Relaxed surfaces of In2MgGeN4 (Pmn21)

Miller indices refer to the conventional cell with roughly a = 6.9 Å, b = 5.8 Å, c = 5.5 Å. A slab's termination, or an adsorbate's site, needn't be the most stable one. Unless it was free, the lattice is the bulk crystal's, which may come from another functional.

A (110) slab (6 Ge, 12 In, 6 Mg and 24 N atoms), relaxed in r2SCAN+rVV10:
48
Lattice="5.4918 0 0 0 9.0056 0 0 0 26.8607" pbc="T T F"
N 0.711 8.535 7.307
Mg 2.676 8.239 7.376
N 3.339 6.362 7.702
In 5.384 6.684 7.767
N 0.614 2.37 8.41
In 2.679 2.488 8.459
Ge 0.042 0.628 8.609
N 3.637 0.625 8.574
Ge 2.757 5.74 9.325
N 0.89 5.745 9.384
In 0.012 3.859 9.797
N 3.342 3.995 9.77
N 0.559 8.958 10.339
In 2.745 8.886 10.452
N 3.42 6.864 10.693
Mg 0.027 6.974 10.863
Mg 2.76 3.203 11.681
N 0.67 3.315 11.789
In 0.01 1.271 11.951
N 3.32 1.193 12.072
N 0.583 6.186 12.735
In 2.752 6.327 12.657
N 3.623 4.434 13.093
Ge 5.487 4.441 13.112
Ge 2.741 0.547 13.748
N 0.878 0.553 13.767
N 3.329 7.807 14.126
In 0.006 7.666 14.203
N 0.574 3.794 14.789
In 2.756 3.716 14.91
N 3.416 1.672 15.071
Mg 0.014 1.785 15.18
Mg 2.772 7.019 15.998
N 0.674 7.129 16.168
In 5.491 5.107 16.409
N 3.305 5.035 16.522
N 0.596 0.992 17.09
In 2.757 1.128 17.064
N 3.636 8.248 17.476
Ge 0.011 8.253 17.535
N 0.891 4.363 18.286
Ge 2.788 4.359 18.251
In 5.425 2.499 18.401
N 3.36 2.617 18.451
In 2.638 7.308 19.094
N 0.593 7.631 19.159
Mg 5.421 5.754 19.484
N 3.457 5.458 19.554

A (010) slab (4 Ge, 8 In, 4 Mg and 16 N atoms), relaxed in r2SCAN+rVV10:
32
Lattice="5.4918 0 0 0 6.8495 0 0 0 23.9786" pbc="T T F"
N 3.308 1.82 7.291
N 3.308 5.03 7.291
In 5.344 1.739 7.482
In 5.344 5.111 7.482
Ge 2.788 3.425 8.026
Mg 2.758 0 8.082
N 0.908 3.425 8.142
N 0.696 0 8.355
N 3.443 3.425 9.839
Ge 0.007 0 10.135
N 3.643 0 10.061
Mg 0.04 3.425 10.093
N 0.604 1.579 10.938
In 2.78 1.729 10.937
In 2.78 5.12 10.937
N 0.604 5.27 10.938
In 0.034 1.696 13.042
N 3.35 1.845 13.041
N 3.35 5.004 13.041
In 0.034 5.154 13.042
Ge 2.753 3.425 13.843
Mg 2.786 0 13.885
N 0.897 3.425 13.918
N 0.697 0 14.14
N 3.442 3.425 15.623
N 3.654 0 15.837
Mg 0.012 3.425 15.896
Ge 0.043 0 15.953
In 2.598 1.686 16.496
In 2.598 5.163 16.496
N 0.562 1.605 16.688
N 0.562 5.244 16.688

A (210) slab (8 Ge, 16 In, 8 Mg and 32 N atoms), relaxed in r2SCAN+rVV10:
64
Lattice="5.4918 0 0 0 13.552 0 0 0 24.4915" pbc="T T F"
N 0.876 9.381 7.346
N 0.565 12.738 7.323
N 0.736 2.83 7.488
N 0.587 5.851 7.541
In 2.582 12.711 7.528
Mg 2.701 2.614 7.625
In 2.638 5.943 7.566
Ge 2.562 9.352 7.756
In 0.055 0.989 8.242
N 3.448 10.858 8.22
Mg 0.016 11.026 8.201
Ge 0.052 4.261 8.336
N 3.649 4.287 8.322
In 0.013 7.728 8.302
N 3.356 7.802 8.308
N 3.379 0.895 8.509
N 0.572 4.253 10.186
N 0.898 0.901 10.294
Ge 2.744 0.864 10.3
In 2.742 4.203 10.328
N 0.582 10.899 10.346
In 2.746 11.042 10.338
Mg 2.756 7.695 10.411
N 0.669 7.87 10.394
N 3.438 2.368 11.164
Mg 0.036 2.507 11.226
N 3.35 12.888 11.213
In 0.014 6.013 11.255
N 3.626 9.349 11.267
Ge 0.004 9.376 11.265
In 0.031 12.79 11.258
N 3.328 5.965 11.429
N 0.582 9.318 13.062
In 2.776 2.493 13.234
N 0.88 5.934 13.224
Ge 2.75 5.907 13.226
In 2.76 9.269 13.237
N 0.604 2.395 13.279
Mg 2.782 12.776 13.266
N 0.692 12.914 13.327
N 3.328 4.383 14.145
N 3.415 7.413 14.097
Mg 0.01 7.588 14.081
N 3.644 0.83 14.198
Ge 5.49 0.867 14.191
In 0 4.241 14.153
In 5.488 11.08 14.164
N 3.318 11.03 14.306
N 0.633 0.836 15.982
In 2.801 0.742 16.249
N 0.61 7.481 16.184
In 2.759 7.555 16.19
N 0.904 10.996 16.17
Ge 2.797 11.022 16.156
Mg 2.762 4.257 16.29
N 0.702 4.424 16.271
Ge 5.308 5.931 16.736
In 5.384 9.34 16.926
Mg 5.447 12.669 16.867
In 5.328 2.572 16.964
N 3.333 9.432 16.95
N 3.481 12.453 17.004
N 3.622 5.902 17.145
N 3.311 2.545 17.168

A (230) slab (14 Ge, 28 In, 14 Mg and 56 N atoms), relaxed in r2SCAN+rVV10:
112
Lattice="5.4918 0 0 0 23.6428 0 0 0 27.8135" pbc="T T F"
N 3.354 3.465 7.31
Mg 2.687 5.355 7.349
N 0.726 5.665 7.332
In 5.39 3.764 7.407
Ge 2.791 2.455 8.741
N 0.91 2.522 8.815
Ge 0.051 6.496 8.813
N 3.648 6.501 8.783
N 3.31 0.698 8.917
N 0.621 8.247 8.951
In 2.686 8.344 9.029
N 3.347 12.244 9.04
N 0.716 14.449 9.043
In 5.351 0.745 9.093
Mg 2.679 14.144 9.054
In 5.392 12.544 9.159
N 3.43 3.374 10.316
N 0.576 5.508 10.382
Mg 0.038 3.486 10.519
In 2.762 5.392 10.474
Ge 2.765 11.339 10.524
Ge 0.043 15.289 10.522
N 3.637 15.294 10.491
Mg 2.747 23.142 10.484
In 0.019 9.409 10.618
N 3.351 9.548 10.627
N 0.898 11.34 10.587
N 0.606 17.046 10.608
In 2.672 17.149 10.666
N 3.288 21.138 10.663
N 0.679 23.267 10.717
In 5.332 21.327 10.806
In 2.774 2.415 12.105
N 3.427 12.191 12.079
N 0.561 14.321 12.107
Ge 2.747 20.201 12.142
N 3.622 0.459 12.209
N 0.591 2.265 12.175
In 0.019 6.462 12.227
In 2.746 14.219 12.199
N 3.334 18.399 12.228
N 0.878 20.177 12.213
Ge 5.48 0.497 12.269
N 3.331 6.356 12.33
Mg 2.77 8.4 12.338
Mg 0.034 12.265 12.268
In 0.003 18.233 12.256
N 0.681 8.496 12.466
N 3.411 21.004 13.71
Ge 2.753 5.372 13.83
N 0.576 23.152 13.762
In 0.012 3.439 13.913
N 3.335 3.582 13.856
N 0.888 5.375 13.85
In 2.758 11.275 13.9
Mg 2.759 17.262 13.932
Mg 0.013 21.094 13.881
In 2.766 23.058 13.857
Ge 0.007 9.341 13.983
N 3.634 9.338 13.963
N 0.589 11.132 13.957
In 0.02 15.298 13.956
N 3.322 15.204 14.052
N 0.665 17.352 14.104
N 3.427 6.217 15.348
Mg 2.779 2.448 15.545
Mg 0.024 6.314 15.475
N 0.585 8.357 15.484
Ge 2.734 14.216 15.544
In 0 0.495 15.615
In 2.765 8.251 15.587
N 3.337 12.448 15.638
N 0.876 14.254 15.605
N 3.624 18.179 15.601
N 0.588 19.957 15.585
In 2.749 20.123 15.557
N 3.307 0.392 15.707
N 0.681 2.522 15.734
In 0.028 12.298 15.708
Ge 0.001 18.155 15.672
In 2.586 17.029 17.008
N 3.425 15.089 17.096
In 5.418 21.207 17.148
N 3.644 3.373 17.227
N 0.605 5.166 17.187
In 2.765 5.304 17.195
N 0.542 17.218 17.15
N 3.352 21.31 17.205
Ge 0.019 3.374 17.289
In 0.016 9.321 17.339
Mg 2.784 11.227 17.295
Mg 0.001 15.214 17.33
N 0.891 23.062 17.322
Ge 2.789 23.067 17.292
N 3.322 9.205 17.431
N 0.684 11.339 17.497
In 2.646 2.169 18.655
In 2.605 13.968 18.72
N 3.462 0.264 18.77
Mg 5.425 0.569 18.76
N 0.601 2.469 18.774
In 5.432 6.369 18.784
N 3.366 6.467 18.863
N 0.564 14.015 18.897
N 0.902 8.212 19.031
Ge 2.797 8.217 19
N 3.655 12.192 18.999
Ge 0.045 12.258 19.072
In 2.644 10.949 20.407
N 3.472 9.049 20.482
Mg 5.433 9.359 20.464
N 0.608 11.249 20.503

A (120) slab (8 Ge, 16 In, 8 Mg and 32 N atoms), relaxed in r2SCAN+rVV10:
64
Lattice="5.4918 0 0 0 14.8946 0 0 0 25.9054" pbc="T T F"
N 3.358 3.883 7.32
In 5.394 4.166 7.445
Mg 2.687 5.753 7.546
N 0.726 6.066 7.563
N 3.317 0.968 8.611
Ge 2.795 2.729 8.636
N 0.914 2.792 8.72
In 5.356 0.994 8.792
Ge 0.049 6.734 9.123
N 3.645 6.741 9.098
N 0.612 8.468 9.412
In 2.677 8.557 9.485
N 3.299 12.497 9.969
Mg 2.753 14.501 10.033
In 5.342 12.667 10.135
N 3.432 3.472 10.307
N 0.688 14.605 10.281
Mg 0.041 3.56 10.521
N 0.575 5.594 10.587
In 2.759 5.461 10.662
In 0.011 9.429 11.2
N 3.343 9.595 11.194
Ge 2.757 11.392 11.326
N 0.889 11.362 11.395
N 3.63 0.367 11.859
Ge 5.488 0.398 11.924
N 0.593 2.17 12.04
In 2.776 2.316 11.979
In 0.026 6.323 12.543
N 3.331 6.213 12.627
Mg 2.768 8.267 12.747
N 0.677 8.339 12.93
N 3.423 12.001 12.976
Mg 0.022 12.073 13.158
N 0.585 14.127 13.278
In 2.772 14.017 13.363
In 0.031 3.129 13.926
N 3.339 3.275 13.866
Ge 2.743 5.047 13.981
N 0.884 5.078 14.047
N 3.635 8.978 14.511
Ge 0.011 8.948 14.58
N 0.597 10.745 14.711
In 2.757 10.91 14.706
In 0.014 14.879 15.244
N 3.32 14.746 15.318
Mg 2.787 1.885 15.385
N 0.686 1.973 15.598
N 3.434 5.735 15.624
In 2.596 7.673 15.77
Mg 0.007 5.838 15.872
N 0.553 7.843 15.937
In 5.423 11.783 16.42
N 3.357 11.871 16.493
N 0.9 13.599 16.807
Ge 2.795 13.606 16.783
In 2.61 4.451 17.113
N 3.66 2.653 17.186
Ge 0.049 2.716 17.27
N 0.571 4.477 17.294
N 3.472 14.274 18.342
Mg 5.433 14.587 18.359
In 2.648 1.279 18.461
N 0.613 1.562 18.585

A (100) slab (4 Ge, 8 In, 4 Mg and 16 N atoms), relaxed in r2SCAN+rVV10 with the first 16 atoms held:
32
Lattice="5.4918 0 0 0 5.8468 0 0 0 26.4468" pbc="T T F"
N 3.611 0.976 10.595
Ge 5.486 1.008 10.595
Mg 2.765 4.924 10.595
N 0.676 5.102 10.595
N 0.57 1.856 12.187
In 2.75 1.896 12.322
In 0.004 3.951 12.292
N 3.316 3.991 12.427
N 3.422 0.744 14.02
Mg 0.019 0.922 14.02
Ge 2.74 4.839 14.02
N 0.865 4.871 14.02
N 3.316 3.991 15.612
In 2.75 1.896 15.717
In 0.004 3.951 15.747
N 0.57 1.856 15.852
N 3.46 0.762 7.193
N 0.904 4.873 7.19
Mg 5.448 0.788 7.328
Ge 2.618 5.086 7.527
In 2.755 1.92 8.845
N 3.356 3.97 8.795
In 0.028 3.932 8.869
N 0.583 1.859 9.021
Ge 0 1.011 17.443
N 3.626 0.964 17.45
Mg 2.755 4.943 17.471
N 0.678 5.118 17.457
N 0.606 1.895 18.956
In 2.682 2.074 19.004
In 5.346 3.879 18.996
N 3.312 4.019 19.231

A (010) slab (6 Ge, 12 In, 6 Mg and 24 N atoms), relaxed in r2SCAN+rVV10 with the first 16 atoms held:
48
Lattice="5.4918 0 0 0 6.8495 0 0 0 29.8254" pbc="T T F"
In 0.004 1.697 13.017
In 0.004 5.152 13.017
N 3.316 1.833 13.057
N 3.316 5.017 13.057
N 0.865 3.425 13.937
Ge 2.74 3.425 13.905
Mg 2.765 0 13.99
N 0.676 0 14.168
N 3.422 3.425 15.657
Mg 0.019 3.425 15.835
N 3.611 0 15.889
Ge 5.486 0 15.921
N 0.57 1.592 16.769
In 2.75 1.727 16.809
In 2.75 5.122 16.809
N 0.57 5.257 16.769
N 3.289 1.82 7.297
N 3.289 5.03 7.297
In 5.326 1.739 7.478
In 5.326 5.11 7.478
Ge 2.77 3.425 8.036
Mg 2.739 0 8.091
N 0.888 3.425 8.142
N 0.676 0 8.354
N 3.418 3.425 9.85
N 3.619 0 10.065
Ge 5.473 0 10.129
Mg 0.018 3.425 10.088
N 0.585 1.577 10.935
N 0.585 5.272 10.935
In 2.765 1.728 10.958
In 2.765 5.122 10.958
In 0.019 1.697 18.867
N 3.33 1.848 18.89
N 3.33 5.002 18.89
In 0.019 5.152 18.867
Mg 2.764 0 19.737
Ge 2.727 3.425 19.696
N 0.873 3.425 19.761
N 0.672 0 19.976
N 3.421 3.425 21.472
N 3.634 0 21.683
Mg 5.485 3.425 21.735
Ge 0.024 0 21.789
In 2.58 1.686 22.348
In 2.58 5.164 22.348
N 0.543 1.605 22.528
N 0.543 5.245 22.528

A (110) slab (10 Ge, 20 In, 10 Mg and 40 N atoms), relaxed in r2SCAN+rVV10 with the first 32 atoms held:
80
Lattice="5.4918 0 0 0 9.0056 0 0 0 35.7547" pbc="T T F"
Ge 2.74 0.537 13.775
N 0.865 0.558 13.8
In 0.004 7.652 14.222
N 3.316 7.781 14.164
N 0.57 3.79 14.764
In 2.75 3.713 14.882
N 3.422 1.674 15.108
Mg 0.019 1.79 15.244
Mg 2.765 6.993 16.064
N 0.676 7.109 16.199
In 0.004 5.07 16.426
N 3.316 4.993 16.544
N 0.57 1.003 17.144
In 2.75 1.131 17.086
N 3.611 8.226 17.508
Ge 5.486 8.246 17.532
Ge 2.74 4.333 18.222
N 0.865 4.354 18.247
N 3.316 2.571 18.611
In 0.004 2.442 18.669
N 0.57 7.586 19.211
In 2.75 7.509 19.329
N 3.422 5.47 19.555
Mg 0.019 5.586 19.691
Mg 2.765 1.783 20.511
N 0.676 1.899 20.646
In 0.004 8.866 20.873
N 3.316 8.789 20.991
In 2.75 4.927 21.533
N 0.57 4.798 21.591
N 3.611 3.016 21.955
Ge 5.486 3.037 21.979
N 0.705 8.536 7.321
Mg 2.669 8.24 7.391
N 3.333 6.361 7.711
In 5.378 6.684 7.774
N 0.607 2.369 8.41
In 2.672 2.486 8.461
Ge 0.036 0.628 8.624
N 3.631 0.624 8.591
Ge 2.75 5.739 9.334
N 0.883 5.746 9.392
In 0.004 3.857 9.795
N 3.335 3.993 9.774
N 0.554 8.963 10.356
In 2.74 8.889 10.469
N 3.415 6.865 10.702
Mg 0.021 6.977 10.869
Mg 2.754 3.197 11.679
N 0.664 3.313 11.782
In 0.008 1.27 11.979
N 3.317 1.187 12.101
N 0.577 6.189 12.739
In 2.746 6.331 12.667
N 3.62 4.435 13.084
Ge 5.484 4.44 13.104
N 0.874 8.144 22.671
Ge 2.738 8.14 22.651
N 3.323 6.391 23.016
In 0 6.248 23.088
N 0.571 2.387 23.654
In 2.754 2.303 23.776
N 3.41 0.261 23.972
Mg 0.008 0.377 24.075
Mg 2.767 5.602 24.886
N 0.669 5.714 25.053
In 5.486 3.69 25.286
N 3.3 3.616 25.399
N 0.589 8.586 25.981
In 2.75 8.722 25.96
Ge 0.005 6.84 26.42
N 3.629 6.833 26.362
Ge 2.782 2.945 27.13
N 0.885 2.949 27.163
In 5.417 1.087 27.294
N 3.353 1.204 27.345
In 2.632 5.895 27.981
N 0.587 6.218 28.043
N 3.451 4.043 28.433
Mg 5.415 4.339 28.363

A (210) slab (12 Ge, 24 In, 12 Mg and 48 N atoms), relaxed in r2SCAN+rVV10 with the first 32 atoms held:
96
Lattice="5.4918 0 0 0 13.552 0 0 0 30.4017" pbc="T T F"
N 0.57 9.304 13.08
In 2.75 2.509 13.191
N 0.865 5.934 13.23
Ge 2.74 5.906 13.214
In 2.75 9.27 13.217
N 0.57 2.406 13.288
Mg 2.765 12.756 13.257
N 0.676 12.91 13.347
N 3.422 7.418 14.1
N 3.611 0.842 14.217
Ge 5.486 0.87 14.233
N 3.316 4.37 14.159
Mg 0.019 7.572 14.19
In 0.004 11.058 14.23
In 0.004 4.267 14.256
N 3.316 11.024 14.366
N 0.57 0.797 16.035
In 2.75 7.554 16.146
In 2.75 0.763 16.172
Mg 2.765 4.249 16.212
N 0.57 7.451 16.243
N 0.865 10.979 16.185
Ge 2.74 10.951 16.169
N 0.676 4.403 16.302
N 3.316 9.415 17.114
N 3.422 12.463 17.055
Mg 0.019 12.617 17.145
In 0.004 2.551 17.185
N 3.611 5.887 17.172
Ge 5.486 5.915 17.188
In 0.004 9.312 17.211
N 3.316 2.517 17.321
N 0.557 12.739 7.326
N 0.869 9.38 7.354
N 0.727 2.828 7.495
N 0.58 5.851 7.542
In 2.575 12.71 7.52
Mg 2.694 2.612 7.623
In 2.631 5.944 7.558
Ge 2.556 9.351 7.756
N 3.443 10.859 8.22
Mg 0.011 11.026 8.21
In 0.047 0.987 8.253
Ge 0.045 4.262 8.34
N 3.642 4.287 8.317
In 0.009 7.726 8.313
N 3.35 7.801 8.31
N 3.37 0.89 8.511
N 0.562 4.257 10.189
N 0.888 0.9 10.304
Ge 2.734 0.859 10.299
In 2.73 4.207 10.316
In 2.74 11.045 10.332
Mg 2.749 7.695 10.412
N 0.663 7.869 10.401
N 0.578 10.899 10.359
N 3.431 2.369 11.151
Mg 0.026 2.514 11.239
N 3.343 12.887 11.222
In 0.01 6.014 11.278
Ge 0.005 9.373 11.285
N 3.623 9.354 11.268
In 0.029 12.787 11.282
N 3.323 5.962 11.428
N 0.577 5.859 18.973
Ge 2.751 2.448 19.117
N 0.877 2.467 19.134
In 2.755 5.807 19.124
In 2.775 12.586 19.12
Mg 2.771 9.307 19.163
N 0.598 12.486 19.179
N 0.685 9.452 19.251
N 3.323 0.922 20.042
N 3.409 3.952 20
Mg 0.004 4.127 19.99
In 5.486 0.777 20.07
In 5.476 7.614 20.086
N 3.634 10.921 20.098
Ge 5.48 10.962 20.103
N 3.308 7.564 20.213
N 0.624 10.931 21.891
N 0.604 4.02 22.092
In 2.754 4.095 22.088
N 0.896 7.534 22.085
Ge 2.791 7.559 22.062
In 2.793 10.834 22.149
Mg 2.757 0.795 22.192
N 0.697 0.962 22.182
Ge 5.302 2.47 22.645
In 5.377 5.877 22.843
Mg 5.44 9.209 22.779
N 3.326 5.97 22.86
N 3.473 8.993 22.907
In 5.321 12.663 22.882
N 3.615 2.441 23.048
N 3.303 12.634 23.076
